Relaxed structures from a DFT study of interstitial N in a stack of monoclinic HfO2(010) between TiN(001) electrodes with 3.7 more O per nm²

They can include metastable forms and reference structures, such as a clean host or a free molecule. Learned potentials proposed many of the starting structures, and made any amorphous part.

A periodic cell (Hf56N61O120Ti60), relaxed in r2SCAN:
297
Lattice="10.59 0 0 3.6134 10.0883 0 -0.6001 1.0899 30.2853" pbc="T T T"
N 8.722 0.318 0.038
N 4.643 1.177 0.102
N 11.111 2.027 0.095
N 6.989 2.856 0.1
N 2.906 3.721 0.067
N 9.361 4.51 0.105
N 11.765 6.189 0.081
N 7.628 7.058 0.091
N 3.494 7.938 0.069
N 9.987 8.715 0.136
N 5.883 9.629 0.093
N 5.273 5.404 0.155
N 6.689 0.751 2.115
N 2.574 1.601 2.111
N 9.052 2.43 2.106
N 4.937 3.271 2.117
N 11.425 4.113 2.105
N 7.309 4.953 2.137
N 3.205 5.808 2.115
N 9.679 6.618 2.114
N 5.566 7.5 2.1
N 12.038 8.31 2.108
N 7.936 9.158 2.136
N 3.814 10.01 2.1
Ti 8.745 0.325 2.16
Ti 4.635 1.158 2.182
Ti 11.102 2.021 2.166
Ti 6.998 2.863 2.183
Ti 2.879 3.703 2.171
Ti 9.365 4.518 2.179
Ti 5.266 5.388 2.194
Ti 11.738 6.197 2.186
Ti 7.62 7.058 2.188
Ti 3.505 7.927 2.178
Ti 9.986 8.723 2.189
Ti 5.874 9.599 2.173
Ti 9.047 2.422 4.232
Ti 4.932 3.268 4.242
Ti 5.561 7.479 4.233
Ti 12.033 8.317 4.248
N 8.736 0.326 4.274
Ti 6.69 0.741 4.269
N 4.629 1.163 4.262
Ti 2.567 1.599 4.266
N 11.102 2.012 4.289
N 6.992 2.843 4.279
N 2.882 3.693 4.269
Ti 11.424 4.108 4.256
N 9.363 4.52 4.279
Ti 7.304 4.931 4.285
N 5.25 5.372 4.27
Ti 3.197 5.792 4.26
N 11.73 6.209 4.274
Ti 9.673 6.616 4.256
N 7.617 7.045 4.254
N 3.504 7.897 4.255
N 9.984 8.726 4.274
Ti 7.934 9.153 4.287
N 5.871 9.576 4.252
Ti 3.806 10.008 4.269
Ti 4.632 1.164 6.336
Ti 5.235 5.365 6.336
Ti 7.608 7.026 6.32
Ti 3.495 7.89 6.323
Ti 5.874 9.544 6.329
Ti 8.73 0.329 6.395
N 6.681 0.727 6.432
N 2.568 1.576 6.416
Ti 11.074 2.039 6.365
N 9.037 2.418 6.423
Ti 6.989 2.824 6.372
N 4.933 3.26 6.384
Ti 2.876 3.698 6.372
N 11.42 4.114 6.429
Ti 9.365 4.498 6.371
N 7.295 4.924 6.415
N 3.187 5.795 6.425
Ti 11.728 6.207 6.355
N 9.669 6.614 6.409
N 5.558 7.459 6.378
N 12.031 8.308 6.412
Ti 9.99 8.716 6.352
N 7.933 9.139 6.41
N 3.81 9.99 6.413
N 4.628 1.14 8.434
N 2.882 3.685 8.399
N 9.354 4.525 8.425
N 5.235 5.37 8.441
N 7.605 7.009 8.368
N 3.504 7.903 8.376
N 5.88 9.55 8.413
N 8.733 0.324 8.451
Ti 2.676 1.476 8.505
N 0.554 1.937 8.455
N 6.954 2.804 8.463
N 11.711 6.232 8.47
N 9.974 8.691 8.48
Ti 7.931 9.125 8.543
Ti 6.65 0.716 8.618
Ti 7.259 4.909 8.582
Ti 3.216 5.889 8.637
Ti 9.628 6.583 8.573
Ti 5.652 7.427 8.628
Ti 3.806 9.835 8.556
Ti 4.883 3.293 8.682
Ti 11.478 4.158 8.712
Ti 11.964 8.284 8.723
Ti 9.015 2.441 8.768
N 10.775 2.521 9.656
O 9.293 6.664 10.447
O 5.838 7.562 10.425
O 2.512 1.476 10.505
O 4.907 3.189 10.453
O 7.273 4.627 10.461
O 3.323 6.469 10.484
O 8.064 9.245 10.5
O 3.572 9.767 10.494
O 6.741 0.549 10.626
O 1.507 4.441 10.625
O 11.766 8.474 10.596
O 8.527 2.224 10.65
Hf 6.606 2.689 11.379
Hf 9.81 8.442 11.379
Hf 4.333 8.118 11.521
Hf 1.142 2.608 11.552
Hf 12.396 10.434 11.591
Hf 3.625 0.439 11.88
Hf 8.124 5.659 11.965
Hf 2.651 5.418 12.063
O 10.391 1.496 12.543
O 5.156 1.548 12.574
O 9.596 6.858 12.818
O 5.704 9.261 12.768
O 6.603 4.108 12.93
O 4.204 6.639 12.864
O 11.026 9.27 12.933
O 9.154 4.323 13.029
O 3.021 9.147 12.986
O 2.393 1.693 13.103
O 7.735 1.672 13.065
O 1.235 4.073 13.085
O 3.833 4.163 13.106
O 8.396 9.19 13.055
O 6.904 6.648 13.184
O 12.198 6.626 13.232
Hf 5.328 5.413 14.008
Hf 10.583 5.534 14.032
Hf 4.423 10.507 13.989
Hf 9.778 10.556 14.025
Hf 7.962 3.261 14.44
Hf 2.635 3.257 14.54
Hf 7.103 8.243 14.464
Hf 12.366 8.292 14.46
O 0.937 2.109 15.175
O 6.264 2.166 15.162
O 5.448 7.154 15.203
O 10.744 7.186 15.26
O 9.382 4.591 15.543
O 3.224 9.633 15.497
O 5.877 9.649 15.483
O 8.53 9.644 15.536
O 1.429 4.603 15.617
O 4.096 4.586 15.574
O 6.743 4.606 15.557
O 11.168 9.675 15.558
O 3.606 2.097 15.879
O 8.888 2.118 15.859
O 2.761 7.17 15.874
O 8.064 7.167 15.87
Hf 5.301 3.19 16.621
Hf 10.582 3.196 16.611
Hf 4.446 8.224 16.58
Hf 9.741 8.258 16.625
Hf 7.142 10.495 17.035
Hf 2.692 5.483 17.069
Hf 7.989 5.468 17.055
Hf 12.436 10.522 17.051
O 5.23 1.474 17.747
O 10.522 1.485 17.747
O 4.389 6.54 17.763
O 9.672 6.537 17.768
O 1.248 4.069 18.111
O 6.549 4.074 18.09
O 3.053 9.118 18.148
O 5.709 9.118 18.051
O 11.003 9.127 18.092
O 3.898 4.069 18.169
O 9.188 4.07 18.163
O 8.347 9.113 18.163
O 2.585 1.476 18.494
O 7.874 1.49 18.5
O 1.733 6.529 18.509
O 7.031 6.523 18.498
Hf 5.321 5.449 19.203
Hf 10.613 5.453 19.207
Hf 4.484 10.49 19.187
Hf 9.776 10.501 19.208
Hf 2.614 3.188 19.63
Hf 7.914 3.2 19.642
Hf 7.075 8.236 19.627
Hf 12.369 8.244 19.636
O 0.906 2.11 20.334
O 6.199 2.125 20.34
O 5.366 7.16 20.335
O 10.659 7.167 20.34
O 4.043 4.576 20.677
O 9.342 4.577 20.685
O 3.208 9.617 20.666
O 5.847 9.612 20.726
O 8.498 9.623 20.671
O 11.143 9.623 20.747
O 1.389 4.562 20.759
O 6.688 4.574 20.761
O 3.543 2.118 21.089
O 8.865 2.119 21.072
O 2.715 7.151 21.075
O 8.011 7.16 21.074
Hf 5.242 3.187 21.791
Hf 10.554 3.171 21.786
Hf 4.404 8.215 21.771
Hf 9.706 8.222 21.787
Hf 2.646 5.435 22.226
Hf 7.949 5.469 22.232
Hf 7.094 10.485 22.214
Hf 12.405 10.506 22.222
O -0.102 1.483 22.976
O 5.153 1.506 22.966
O 4.331 6.516 22.963
O 9.629 6.534 22.976
O 1.221 4.018 23.296
O 3.849 4.034 23.303
O 6.502 4.055 23.306
O 9.176 4.081 23.327
O 3.007 9.099 23.289
O 5.657 9.073 23.251
O 8.305 9.104 23.264
O 10.973 9.092 23.27
O 7.811 1.525 23.588
O 1.636 6.512 23.594
O 6.963 6.517 23.64
O 2.51 1.421 23.682
Hf 9.778 10.482 24.324
Hf 5.289 5.433 24.372
Hf 10.607 5.416 24.387
Hf 4.432 10.4 24.379
Hf 2.622 3.108 24.807
Hf 7.935 3.219 24.801
Hf 7.105 8.236 24.818
Hf 12.373 8.19 24.803
O 5.483 7.02 25.64
O 10.764 7.12 25.641
O 6.401 1.968 25.675
O 8.583 9.538 25.729
O 1.054 1.821 25.826
O 4.001 4.471 25.775
O 3.251 9.329 25.796
O 11.201 9.7 25.844
O 1.353 4.344 25.895
O 9.369 4.572 25.869
O 5.817 9.521 25.851
O 9.033 2.089 26.042
O 6.697 4.463 26.045
O 2.768 6.8 25.992
O 8.2 7.085 26.039
O 3.654 2.032 26.297
Hf 9.772 8.367 26.833
Hf 5.228 3.15 26.943
Hf 4.247 7.978 26.856
Hf 10.5 3.134 27.2
Hf 7.962 1.051 27.427
Hf 2.53 5.248 27.392
Hf 8.14 5.577 27.371
Hf 5.939 10.873 27.392
O 9.893 1.242 28.241
O 11.173 5.03 28.222
O 6.314 1.997 28.274
O 1.712 2.582 28.264
O 8.691 3.721 28.263
O 4.133 4.266 28.315
O 5.023 9.086 28.334
O 11.083 9.345 28.297
O 6.517 5.99 28.369
O 3.056 6.956 28.37
O 9.113 7.231 28.363
O 7.522 10.305 28.376
Ti 10.923 5.227 30.139
Ti 8.485 3.602 30.248
Ti 6.603 6.066 30.184
Ti 5.006 8.669 30.24
Ti 11.388 9.336 30.238
Ti 7.444 10.238 30.185
Ti 3.135 11.088 30.16
Ti 6.12 1.894 30.268
Ti 1.938 2.641 30.252
Ti 4.318 4.323 30.28
Ti 2.667 6.962 30.264
Ti 9.045 7.635 30.263

A periodic cell (Hf56N61O120Ti60), relaxed in r2SCAN:
297
Lattice="10.59 0 0 3.6134 10.0883 0 -0.6001 1.0899 30.2853" pbc="T T T"
Ti 6.715 0.841 0
Ti 4.923 3.272 -0.003
N 8.725 0.363 0.053
N 4.641 1.224 0.1
N 11.107 2.075 0.099
N 6.99 2.904 0.103
N 2.902 3.766 0.063
N 9.361 4.552 0.119
N 11.763 6.229 0.079
N 7.626 7.102 0.095
N 3.494 7.983 0.069
N 9.987 8.757 0.135
N 5.878 9.671 0.094
N 5.274 5.452 0.158
N 6.689 0.801 2.116
N 2.573 1.652 2.111
N 9.051 2.48 2.112
N 4.938 3.325 2.12
N 11.425 4.163 2.112
N 7.309 5.004 2.145
N 3.204 5.861 2.115
N 9.676 6.666 2.114
N 5.567 7.552 2.107
N 12.038 8.358 2.106
N 7.935 9.209 2.138
N 3.815 10.06 2.102
Ti 8.743 0.371 2.165
Ti 4.634 1.208 2.19
Ti 11.108 2.07 2.161
Ti 6.991 2.915 2.188
Ti 2.881 3.759 2.17
Ti 9.366 4.568 2.182
Ti 5.264 5.441 2.196
Ti 11.738 6.248 2.182
Ti 7.621 7.108 2.195
Ti 3.505 7.975 2.176
Ti 9.98 8.777 2.194
Ti 5.879 9.651 2.179
Ti 6.688 0.803 4.244
Ti 4.936 3.326 4.245
Ti 5.567 7.547 4.244
Ti 12.031 8.381 4.24
N 8.736 0.384 4.272
N 4.624 1.223 4.302
Ti 2.564 1.651 4.253
N 11.101 2.07 4.262
Ti 9.05 2.476 4.251
N 6.993 2.901 4.289
N 2.882 3.756 4.259
Ti 11.419 4.163 4.285
N 9.363 4.578 4.27
Ti 7.306 4.99 4.298
N 5.251 5.435 4.268
Ti 3.2 5.865 4.262
N 11.727 6.272 4.262
Ti 9.668 6.677 4.258
N 7.618 7.107 4.269
N 3.504 7.963 4.258
N 9.982 8.787 4.285
Ti 7.929 9.212 4.273
N 5.873 9.638 4.272
Ti 3.814 10.063 4.277
Ti 2.876 3.773 6.34
Ti 5.247 5.445 6.329
Ti 11.717 6.296 6.339
Ti 7.623 7.098 6.344
Ti 3.495 7.973 6.337
Ti 8.722 0.382 6.377
N 6.675 0.798 6.428
Ti 4.631 1.22 6.364
N 2.557 1.657 6.415
Ti 11.092 2.079 6.353
N 9.044 2.477 6.431
Ti 6.986 2.876 6.393
N 4.926 3.342 6.401
N 11.416 4.184 6.422
Ti 9.366 4.559 6.355
N 7.304 4.986 6.431
N 3.187 5.879 6.404
N 9.669 6.675 6.414
N 5.566 7.539 6.388
N 12.031 8.379 6.405
Ti 9.98 8.789 6.364
N 7.931 9.207 6.43
Ti 5.886 9.628 6.366
N 3.81 10.061 6.418
N 8.731 0.378 8.439
N 4.555 1.358 8.422
N 2.867 3.816 8.394
N 5.239 5.463 8.428
N 11.704 6.315 8.447
N 7.627 7.056 8.404
N 3.498 7.992 8.39
N 9.975 8.758 8.449
N 5.886 9.652 8.443
N 0.527 2.08 8.451
N 6.979 2.855 8.454
N 9.382 4.545 8.457
Ti 2.437 1.637 8.568
Ti 4.804 3.525 8.639
Ti 11.462 4.264 8.592
Ti 7.316 4.942 8.576
Ti 3.185 5.994 8.583
Ti 9.623 6.607 8.602
Ti 5.655 7.496 8.611
Ti 3.775 9.973 8.588
Ti 6.669 0.836 8.69
Ti 9.133 2.476 8.712
Ti 11.952 8.377 8.744
Ti 7.984 9.207 8.672
N 4.818 0.779 9.651
O 4.768 3.419 10.448
O 5.76 7.523 10.402
O 2.295 1.541 10.544
O 1.241 4.284 10.531
O 7.302 4.522 10.473
O 3.187 6.409 10.458
O 9.415 6.49 10.507
O 3.58 9.804 10.541
O 7.178 1.009 10.62
O 9.497 2.288 10.589
O 11.693 8.555 10.602
O 8.099 8.83 10.707
Hf 6.353 2.739 11.4
Hf 0.781 2.529 11.492
Hf 4.266 8.058 11.517
Hf 9.818 8.221 11.559
Hf 7.241 10.482 11.697
Hf 12.454 10.475 11.685
Hf 2.584 5.269 11.995
Hf 8.088 5.572 11.983
O 5.105 1.514 12.511
O 5.677 9.16 12.707
O 10.3 1.427 12.816
O 4.131 6.523 12.805
O 6.565 4.095 12.949
O 7.694 1.703 13.037
O 1.18 3.94 13.018
O 9.141 4.255 13.038
O 9.494 6.795 12.956
O 3.01 9.038 12.991
O 11.018 9.26 12.964
O 2.381 1.554 13.111
O 3.789 4.086 13.095
O 8.367 9.221 13.107
O 12.141 6.527 13.156
O 6.854 6.598 13.162
Hf 5.268 5.382 14.008
Hf 4.484 10.392 14.013
Hf 9.752 10.524 14.03
Hf 10.589 5.42 14.064
Hf 7.108 8.186 14.435
Hf 2.618 3.114 14.493
Hf 7.943 3.207 14.456
Hf 12.364 8.209 14.463
O 0.965 2.004 15.231
O 6.245 2.124 15.157
O 5.413 7.11 15.173
O 10.757 7.103 15.265
O 3.22 9.547 15.512
O 5.901 9.563 15.499
O 11.168 9.608 15.548
O 1.416 4.521 15.565
O 4.076 4.519 15.567
O 9.373 4.525 15.556
O 6.725 4.56 15.568
O 8.55 9.598 15.564
O 3.622 2.029 15.868
O 8.875 2.057 15.861
O 2.762 7.086 15.851
O 8.055 7.114 15.86
Hf 10.58 3.118 16.609
Hf 5.287 3.153 16.624
Hf 4.443 8.159 16.59
Hf 9.742 8.2 16.616
Hf 2.679 5.405 17.045
Hf 7.151 10.438 17.038
Hf 12.429 10.457 17.049
Hf 7.978 5.419 17.057
O 5.225 1.434 17.756
O 10.502 1.428 17.762
O 4.375 6.473 17.754
O 9.66 6.487 17.768
O 1.242 4.018 18.09
O 6.541 4.03 18.099
O 5.704 9.067 18.057
O 11 9.078 18.086
O 3.89 4.014 18.165
O 9.182 4.021 18.166
O 3.051 9.056 18.15
O 8.35 9.062 18.17
O 2.578 1.427 18.49
O 7.87 1.441 18.499
O 1.729 6.475 18.493
O 7.02 6.482 18.495
Hf 5.314 5.408 19.204
Hf 10.61 5.407 19.197
Hf 4.482 10.442 19.188
Hf 9.776 10.459 19.206
Hf 2.611 3.139 19.627
Hf 7.91 3.156 19.64
Hf 7.072 8.195 19.628
Hf 12.366 8.19 19.629
O 0.906 2.067 20.335
O 6.2 2.082 20.347
O 5.361 7.122 20.334
O 10.656 7.122 20.335
O 4.04 4.537 20.674
O 9.339 4.54 20.684
O 3.205 9.579 20.666
O 5.847 9.572 20.73
O 8.496 9.589 20.674
O 11.145 9.578 20.744
O 1.389 4.52 20.75
O 6.686 4.535 20.764
O 3.547 2.082 21.086
O 8.867 2.082 21.069
O 2.717 7.112 21.069
O 8.013 7.125 21.072
Hf 10.553 3.139 21.782
Hf 5.243 3.156 21.79
Hf 4.404 8.185 21.77
Hf 9.709 8.19 21.781
Hf 2.643 5.401 22.22
Hf 7.949 5.439 22.23
Hf 7.096 10.454 22.215
Hf 12.404 10.473 22.219
O -0.105 1.456 22.977
O 5.15 1.483 22.975
O 4.328 6.489 22.961
O 9.629 6.508 22.974
O 1.219 3.995 23.292
O 3.848 4.008 23.299
O 6.499 4.032 23.312
O 9.177 4.054 23.324
O 5.658 9.049 23.254
O 3.011 9.072 23.286
O 8.311 9.078 23.265
O 10.973 9.068 23.267
O 7.812 1.503 23.589
O 1.641 6.488 23.59
O 6.965 6.495 23.638
O 2.511 1.401 23.68
Hf 9.783 10.46 24.322
Hf 5.288 5.418 24.37
Hf 10.609 5.398 24.383
Hf 4.436 10.382 24.378
Hf 2.621 3.092 24.804
Hf 7.935 3.204 24.797
Hf 7.107 8.221 24.815
Hf 12.384 8.166 24.8
O 5.494 7.006 25.64
O 10.779 7.099 25.643
O 6.42 1.938 25.7
O 8.589 9.524 25.734
O 1.054 1.812 25.824
O 4.001 4.457 25.77
O 3.257 9.316 25.795
O 11.211 9.679 25.836
O 1.355 4.337 25.894
O 9.364 4.567 25.864
O 5.823 9.509 25.858
O 9.041 2.089 26.04
O 2.791 6.788 25.984
O 8.217 7.073 26.021
O 6.693 4.447 26.05
O 3.656 2.021 26.289
Hf 9.784 8.352 26.829
Hf 5.221 3.139 26.947
Hf 4.264 7.976 26.858
Hf 10.496 3.144 27.194
Hf 7.939 1.052 27.401
Hf 2.536 5.252 27.388
Hf 8.117 5.582 27.359
Hf 5.93 10.88 27.395
O 9.874 1.268 28.243
O 11.176 5.057 28.212
O 6.325 2.022 28.285
O 1.708 2.603 28.259
O 8.698 3.761 28.269
O 4.143 4.284 28.311
O 5.015 9.11 28.334
O 11.072 9.364 28.296
O 6.508 6.035 28.366
O 3.055 6.972 28.364
O 9.1 7.243 28.364
O 7.515 10.345 28.387
Ti 10.923 5.269 30.111
Ti 3.131 11.129 30.15
Ti 8.478 3.643 30.245
Ti 6.601 6.114 30.182
Ti 5.007 8.717 30.246
Ti 11.383 9.383 30.244
Ti 7.441 10.287 30.197
Ti 1.946 2.681 30.26
Ti 2.667 7.006 30.258
Ti 9.042 7.683 30.259

A periodic cell (Hf56N61O120Ti60), relaxed in r2SCAN:
297
Lattice="10.59 0 0 3.6134 10.0883 0 -0.6001 1.0899 30.2853" pbc="T T T"
N 8.772 0.358 0.042
N 4.693 1.217 0.098
N 11.157 2.066 0.097
N 7.04 2.895 0.101
N 2.95 3.76 0.065
N 9.412 4.547 0.124
N 11.811 6.222 0.077
N 7.678 7.098 0.093
N 3.542 7.975 0.068
N 10.033 8.753 0.135
N 5.931 9.668 0.083
N 5.321 5.444 0.157
N 6.745 0.794 2.115
N 2.629 1.645 2.106
N 9.107 2.472 2.113
N 4.994 3.316 2.114
N 11.481 4.156 2.112
N 7.363 5 2.145
N 3.258 5.854 2.115
N 9.731 6.661 2.118
N 5.622 7.545 2.105
N 12.092 8.351 2.106
N 7.99 9.203 2.138
N 3.87 10.053 2.099
Ti 8.799 0.363 2.159
Ti 4.689 1.2 2.179
Ti 11.161 2.064 2.159
Ti 7.05 2.907 2.185
Ti 2.936 3.75 2.17
Ti 9.421 4.563 2.186
Ti 5.319 5.437 2.195
Ti 11.792 6.242 2.183
Ti 7.675 7.104 2.191
Ti 3.56 7.967 2.174
Ti 10.037 8.77 2.19
Ti 5.93 9.641 2.17
Ti 4.998 3.314 4.243
Ti 5.623 7.539 4.232
Ti 12.099 8.365 4.232
N 8.803 0.374 4.269
Ti 6.753 0.787 4.262
N 4.691 1.216 4.264
Ti 2.628 1.644 4.258
N 11.167 2.06 4.266
Ti 9.117 2.468 4.25
N 7.058 2.894 4.273
N 2.945 3.745 4.253
Ti 11.482 4.155 4.279
N 9.424 4.572 4.274
Ti 7.367 4.988 4.294
N 5.312 5.425 4.27
Ti 3.259 5.855 4.263
N 11.79 6.262 4.269
Ti 9.731 6.674 4.262
N 7.677 7.1 4.268
N 3.566 7.953 4.269
N 10.048 8.776 4.283
Ti 7.995 9.206 4.29
N 5.934 9.63 4.259
Ti 3.874 10.055 4.274
Ti 4.692 1.226 6.349
Ti 2.952 3.751 6.332
Ti 5.322 5.424 6.338
Ti 5.937 9.619 6.349
Ti 8.809 0.364 6.384
N 6.754 0.784 6.422
N 2.635 1.64 6.409
Ti 0.575 2.067 6.367
N 9.122 2.473 6.423
Ti 7.065 2.879 6.359
N 5.003 3.318 6.386
N 11.485 4.168 6.415
Ti 9.426 4.567 6.36
N 7.368 4.982 6.433
N 3.262 5.86 6.404
Ti 11.788 6.278 6.356
N 9.729 6.674 6.436
Ti 7.669 7.095 6.35
N 5.624 7.53 6.379
Ti 3.566 7.969 6.369
N 12.104 8.363 6.417
Ti 10.065 8.769 6.376
N 8 9.205 6.42
N 3.883 10.054 6.424
N 8.816 0.388 8.423
N 4.693 1.209 8.422
N 7.062 2.851 8.422
N 2.955 3.769 8.382
N 5.315 5.422 8.433
N 11.775 6.253 8.409
N 7.652 7.093 8.382
N 3.597 7.98 8.426
N 5.95 9.641 8.425
N 0.602 2.081 8.488
N 9.439 4.554 8.469
N 10.051 8.777 8.485
Ti 6.798 0.822 8.591
Ti 2.631 1.611 8.553
Ti 4.916 3.325 8.614
Ti 11.535 4.228 8.59
Ti 7.325 4.913 8.589
Ti 3.308 5.886 8.557
Ti 9.651 6.615 8.613
Ti 8.012 9.249 8.555
Ti 3.875 10.036 8.618
Ti 9.185 2.497 8.685
Ti 5.701 7.529 8.676
Ti 12.053 8.306 8.791
O 4.796 3.248 10.413
O 3.254 6.238 10.419
O 2.499 1.548 10.515
O 1.231 4.199 10.517
O 7.261 4.451 10.487
O 9.108 6.575 10.49
O 5.701 7.656 10.459
O 8.138 9.308 10.523
O 7.027 0.924 10.563
O 9.406 2.304 10.585
N 12.532 8.666 10.645
O 3.843 10.144 10.611
O 11.443 7.735 10.684
Hf 0.784 2.387 11.382
Hf 3.991 8.073 11.391
Hf 6.331 2.694 11.453
Hf 9.614 8.252 11.568
Hf 8.831 0.487 11.703
Hf 7.05 10.438 11.89
Hf 2.473 5.258 11.987
Hf 7.983 5.54 12.003
O 5.019 1.471 12.549
O 10.253 1.514 12.848
O 4.04 6.587 12.769
O 5.634 9.18 12.839
O 9.424 6.758 12.919
O 10.946 9.252 12.862
O 7.614 1.7 13.037
O 1.086 3.936 12.986
O 6.464 4.095 12.969
O 2.98 9.117 13.037
O 2.259 1.607 13.095
O 3.701 4.111 13.069
O 9.038 4.244 13.069
O 8.297 9.132 13.081
O 12.095 6.508 13.213
O 6.77 6.6 13.175
Hf 5.157 5.428 13.973
Hf 4.386 10.414 14.05
Hf 9.699 10.5 14.027
Hf 10.51 5.407 14.051
Hf 12.299 8.2 14.449
Hf 2.521 3.159 14.494
Hf 7.863 3.219 14.482
Hf 6.988 8.183 14.462
O 6.183 2.102 15.16
O 5.32 7.114 15.19
O 10.664 7.118 15.241
O 0.91 2.023 15.268
O 3.991 4.536 15.548
O 3.144 9.562 15.544
O 5.811 9.575 15.545
O 8.463 9.597 15.533
O 11.1 9.612 15.512
O 1.335 4.543 15.57
O 9.297 4.53 15.57
O 6.644 4.559 15.576
O 3.554 2.042 15.843
O 8.81 2.06 15.867
O 2.679 7.107 15.868
O 7.968 7.117 15.878
Hf 10.507 3.129 16.628
Hf 5.215 3.164 16.605
Hf 4.367 8.179 16.617
Hf 9.664 8.198 16.606
Hf 2.613 5.418 17.049
Hf 7.083 10.459 17.038
Hf 12.362 10.457 17.046
Hf 7.908 5.42 17.062
O 5.162 1.448 17.747
O 10.427 1.436 17.778
O 4.31 6.481 17.762
O 9.6 6.494 17.766
O 1.182 4.029 18.094
O 6.477 4.034 18.099
O 5.641 9.075 18.08
O 10.936 9.085 18.067
O 3.829 4.022 18.157
O 9.121 4.03 18.176
O 2.988 9.065 18.162
O 8.284 9.077 18.16
O 2.514 1.443 18.485
O 7.807 1.448 18.497
O 6.964 6.488 18.503
O 12.26 6.484 18.499
Hf 5.261 5.414 19.203
Hf 10.552 5.418 19.2
Hf 4.424 10.455 19.196
Hf 9.718 10.47 19.194
Hf 2.562 3.15 19.631
Hf 7.857 3.158 19.644
Hf 7.02 8.204 19.63
Hf 12.313 8.196 19.637
O 0.863 2.078 20.342
O 6.148 2.087 20.345
O 5.313 7.128 20.338
O 10.604 7.132 20.334
O 3.994 4.544 20.673
O 9.294 4.548 20.69
O 3.159 9.586 20.674
O 5.8 9.583 20.738
O 8.449 9.596 20.669
O 11.098 9.588 20.739
O 1.344 4.533 20.753
O 6.641 4.541 20.767
O 3.504 2.091 21.085
O 8.826 2.089 21.069
O 2.672 7.123 21.074
O 7.968 7.135 21.076
Hf 5.204 3.164 21.793
Hf 10.513 3.15 21.788
Hf 4.366 8.194 21.776
Hf 9.666 8.202 21.783
Hf 2.609 5.407 22.221
Hf 7.915 5.445 22.229
Hf 7.059 10.461 22.213
Hf 12.37 10.477 22.217
O -0.137 1.464 22.979
O 5.119 1.488 22.97
O 4.298 6.495 22.963
O 9.6 6.516 22.973
O 1.191 4.003 23.292
O 3.82 4.017 23.301
O 6.471 4.04 23.313
O 9.149 4.065 23.325
O 2.982 9.081 23.292
O 5.627 9.055 23.258
O 8.278 9.087 23.264
O 10.945 9.075 23.264
O 7.788 1.511 23.585
O 1.618 6.498 23.594
O 6.941 6.503 23.643
O 2.481 1.41 23.678
Hf 9.758 10.471 24.319
Hf 5.267 5.428 24.369
Hf 10.588 5.41 24.38
Hf 4.411 10.394 24.381
Hf 2.609 3.094 24.809
Hf 7.92 3.205 24.799
Hf 7.089 8.227 24.819
Hf 12.366 8.175 24.806
O 5.479 7.01 25.647
O 10.76 7.111 25.643
O 6.397 1.951 25.677
O 8.574 9.53 25.73
O 1.051 1.818 25.831
O 3.998 4.458 25.775
O 3.237 9.331 25.803
O 11.195 9.693 25.836
O 1.354 4.346 25.894
O 9.366 4.569 25.864
O 5.806 9.518 25.857
O 9.037 2.095 26.04
O 2.778 6.798 25.986
O 8.203 7.084 26.029
O 6.695 4.45 26.058
O 3.654 2.021 26.284
Hf 9.775 8.367 26.831
Hf 5.228 3.133 26.942
Hf 4.256 7.99 26.859
Hf 10.512 3.151 27.192
Hf 7.975 1.041 27.414
Hf 2.553 5.252 27.385
Hf 8.133 5.581 27.354
Hf 5.938 10.879 27.401
O 9.917 1.263 28.236
O 11.205 5.056 28.219
O 6.356 2.015 28.273
O 1.739 2.612 28.254
O 8.73 3.762 28.273
O 4.17 4.284 28.311
O 5.046 9.098 28.334
O 11.107 9.349 28.296
O 6.538 6.026 28.378
O 3.085 6.965 28.365
O 9.127 7.236 28.363
O 7.545 10.341 28.371
Ti 10.968 5.266 30.12
Ti 1.989 2.678 30.247
Ti 8.529 3.638 30.247
Ti 6.652 6.108 30.188
Ti 11.435 9.371 30.246
Ti 7.491 10.277 30.179
Ti 3.179 11.124 30.151
Ti 6.168 1.93 30.273
Ti 4.371 4.363 30.273
Ti 2.715 6.995 30.261
Ti 9.092 7.672 30.258
Ti 5.052 8.707 30.251
